Relaxed structures: Nb(110) on NaF(001) (rock salt structure)

The metal film is strained to fit the substrate, and the learned potential PET-MAD placed it. DFT then relaxed the substrate's upper half and the film's two nearest planes, with the rest of the film rigid.

The substrate's slab alone (20 F and 20 Na atoms), relaxed in r2SCAN+rVV10:
40
Lattice="3.2319 3.2319 0 -9.6958 6.4639 0 0 0 28.1171" pbc="T T F"
F -1.614 1.613 5.5
Na -3.231 3.228 5.533
Na 0.001 3.228 5.533
F -4.846 4.845 5.5
F -1.614 4.845 5.5
Na -6.463 6.46 5.533
Na -3.231 6.46 5.533
F -8.078 8.077 5.5
F -4.846 8.077 5.5
Na -6.463 9.692 5.533
F 0 0 7.819
Na -1.616 1.616 7.819
Na 1.616 1.616 7.819
F -3.232 3.232 7.819
F 0 3.232 7.819
Na -4.848 4.848 7.819
Na -1.616 4.848 7.819
F -6.464 6.464 7.819
F -3.232 6.464 7.819
Na -4.848 8.08 7.819
Na 0 0 10.105
F -1.616 1.616 10.105
F 1.616 1.616 10.105
Na -3.232 3.232 10.105
Na 0 3.232 10.105
F -4.848 4.848 10.105
F -1.616 4.848 10.105
Na -6.464 6.464 10.105
Na -3.232 6.464 10.105
F -4.848 8.08 10.105
F 0 0.001 12.426
Na -1.616 1.617 12.388
Na 1.616 1.617 12.388
F -3.232 3.233 12.426
F 0 3.233 12.426
Na -4.848 4.849 12.388
Na -1.616 4.849 12.388
F -6.464 6.465 12.426
F -3.232 6.465 12.426
Na -4.848 8.081 12.388

The strained film alone (28 Nb atoms), relaxed in r2SCAN+rVV10:
28
Lattice="3.2319 3.2319 0 -9.6958 6.4639 0 0 0 28.1171" pbc="T T F"
Nb -3.345 2.851 14.689
Nb -0.575 3.312 14.689
Nb 2.195 3.774 14.689
Nb -5.654 5.159 14.689
Nb -2.884 5.621 14.689
Nb -7.962 7.468 14.689
Nb -5.192 7.929 14.689
Nb -2.193 1.697 16.976
Nb 0.578 2.159 16.976
Nb -4.501 4.006 16.976
Nb -1.731 4.467 16.976
Nb -6.81 6.314 16.976
Nb -4.039 6.776 16.976
Nb -6.348 9.084 16.976
Nb -3.347 2.853 19.352
Nb -0.577 3.315 19.352
Nb 2.193 3.776 19.352
Nb -5.656 5.161 19.352
Nb -2.885 5.623 19.352
Nb -7.964 7.47 19.352
Nb -5.194 7.932 19.352
Nb -2.193 1.699 21.682
Nb 0.577 2.16 21.682
Nb -4.501 4.007 21.682
Nb -1.731 4.469 21.682
Nb -6.81 6.316 21.682
Nb -4.04 6.777 21.682
Nb -6.348 9.086 21.682
